Relaxed crystal structures

Ni3MnO4 (Cmmm), relaxed in HSE06:
{"group": "Cmmm", "cell": {"a": 8.476, "b": 5.987, "c": 2.995}, "sites": [["Mn", "2a", 0, 0, 0], ["Ni", "2b", 0.5, 0, 0], ["Ni", "4f", 0.25, 0.25, 0.5], ["O", "4g", 0.2546, 0, 0], ["O", "4j", 0, 0.2588, 0.5]]}
